Relaxed structures: Pm-3m MgAu(110) on Fm-3m TaN(100)

4 cells of MgAu(110) on 6 of TaN(100), with [1-10] along [001]; the film is strained by +1.2% and −4.6% in the plane and +0.7% along its normal. The learned potential PET-MAD placed the film on the substrate, for up to three pairs of terminations. DFT then relaxed up to 6 Å on each side of the interface, with the rest of the substrate held and the rest of the film rigid, and the same atoms of each slab alone.

The interface (20 Au, 20 Mg, 36 N and 36 Ta atoms), relaxed in r2SCAN+rVV10:
112
Lattice="3.1032 3.1032 0 -9.3095 9.3095 0 0 0 38.4" pbc="T T F"
N -0.277 3.003 7.538
N 2.826 3.003 7.538
N -3.381 6.106 7.538
N -0.277 6.106 7.538
N -6.484 9.209 7.538
N -3.381 9.209 7.538
Ta 1.273 1.448 7.899
Ta -1.831 4.551 7.899
Ta 1.272 4.551 7.899
Ta -4.934 7.654 7.899
Ta -1.831 7.654 7.899
Ta -4.934 10.757 7.899
Ta -0.238 3.025 9.824
Ta 2.865 3.025 9.824
Ta -3.341 6.128 9.824
Ta -0.238 6.128 9.824
Ta -6.444 9.231 9.824
Ta -3.341 9.231 9.824
N 1.314 1.476 10.075
N -1.789 4.58 10.075
N 1.314 4.58 10.075
N -4.892 7.683 10.075
N -1.789 7.683 10.075
N -4.892 10.786 10.075
N -0.301 3.011 12.079
N 2.802 3.011 12.079
N -3.404 6.114 12.079
N -0.301 6.114 12.079
N -6.507 9.217 12.079
N -3.404 9.217 12.079
Ta 1.259 1.462 12.29
Ta -1.844 4.565 12.29
Ta 1.259 4.565 12.29
Ta -4.947 7.668 12.29
Ta -1.844 7.668 12.29
Ta -4.947 10.771 12.29
Ta -0.429 3.003 14.319
Ta 2.954 2.984 14.294
Ta -0.107 6.145 14.313
Ta -3.49 6.163 14.307
Ta -6.629 9.243 14.297
Ta -3.205 9.228 14.292
N 1.262 4.394 14.429
N -1.8 4.754 14.424
N 1.248 1.583 14.53
N -1.79 7.564 14.531
N -4.923 7.846 14.451
N -4.91 10.626 14.462
N 2.903 3.157 16.515
N -3.448 5.98 16.524
N -6.477 9.163 16.544
N -3.385 9.283 16.542
N -0.3 2.985 16.556
Ta 1.251 4.545 16.615
Ta -1.802 4.584 16.603
N -0.249 6.147 16.551
Ta -4.827 7.621 16.606
Ta -5.041 10.821 16.623
Ta 1.369 1.548 16.772
Ta -1.916 7.592 16.777
N -1.796 4.495 18.721
N 1.244 4.635 18.736
N -5.003 7.714 18.712
N -4.857 10.728 18.728
Ta 2.641 2.833 18.803
Ta -0.148 2.95 18.784
Ta -0.407 6.177 18.774
Ta -3.193 6.303 18.807
Ta -3.311 9.082 18.764
Ta -6.553 9.355 18.773
N 1.085 1.274 18.973
N -4.736 4.756 18.989
Mg -4.249 5.249 21.379
Mg 0.495 0.677 21.46
Mg -1.869 2.959 21.483
Au 0.837 3.333 21.514
Au -1.486 5.709 21.502
Mg -6.536 7.626 21.479
Au -3.791 8.012 21.498
Au -6.157 10.329 21.513
Au -3.029 4.174 23.727
Au -5.322 6.466 23.727
Au -0.729 1.772 23.756
Mg -0.327 4.523 23.833
Mg -2.635 6.86 23.837
Au -7.722 8.765 23.757
Mg -4.972 9.167 23.832
Mg 1.992 2.177 23.85
Mg 0.451 0.635 26.152
Mg -1.877 2.963 26.152
Au 0.839 3.351 26.152
Mg -4.204 5.29 26.152
Au -1.489 5.678 26.152
Mg -6.531 7.617 26.152
Au -3.816 8.005 26.152
Au -6.144 10.333 26.152
Mg 2 2.186 28.445
Mg -0.328 4.514 28.445
Mg -2.655 6.841 28.445
Mg -4.982 9.168 28.445
Au -0.715 1.8 28.466
Au -3.043 4.127 28.466
Au -5.37 6.455 28.466
Au -7.698 8.782 28.466
Au 0.835 3.346 30.639
Au -1.492 5.674 30.639
Au -3.82 8.001 30.639
Au -6.147 10.328 30.639
Mg 0.446 0.632 30.901
Mg -1.881 2.959 30.901
Mg -4.209 5.286 30.901
Mg -6.536 7.614 30.901

The strained slab of Pm-3m MgAu(110) alone (20 Au and 20 Mg atoms), relaxed in r2SCAN+rVV10:
40
Lattice="3.1032 3.1032 0 -9.3095 9.3095 0 0 0 23.04" pbc="T T F"
Mg 0.124 0.346 6.729
Mg -2.203 2.674 6.727
Mg -4.53 5.001 6.724
Mg -6.857 7.328 6.726
Au 0.512 3.062 7.022
Au -1.816 5.39 7.022
Au -4.142 7.716 7.021
Au -6.469 10.043 7.022
Au -1.039 1.511 9.161
Mg 1.677 1.898 9.237
Au -3.366 3.838 9.159
Mg -0.651 4.226 9.237
Au -5.693 6.165 9.159
Mg -2.978 6.553 9.238
Au -8.02 8.492 9.161
Mg -5.305 8.88 9.237
Mg 0.126 0.347 11.528
Mg -2.202 2.674 11.528
Au 0.513 3.062 11.528
Mg -4.529 5.002 11.528
Au -1.814 5.389 11.528
Mg -6.857 7.329 11.528
Au -4.141 7.717 11.528
Au -6.469 10.044 11.528
Au -1.041 1.511 13.842
Mg 1.675 1.898 13.821
Au -3.368 3.839 13.842
Mg -0.653 4.225 13.821
Au -5.696 6.166 13.842
Mg -2.98 6.553 13.821
Au -8.023 8.493 13.842
Mg -5.307 8.88 13.821
Au 0.51 3.058 16.015
Au -1.818 5.385 16.015
Au -4.145 7.713 16.015
Au -6.473 10.04 16.015
Mg 0.121 0.343 16.277
Mg -2.207 2.671 16.277
Mg -4.534 4.998 16.277
Mg -6.861 7.325 16.277
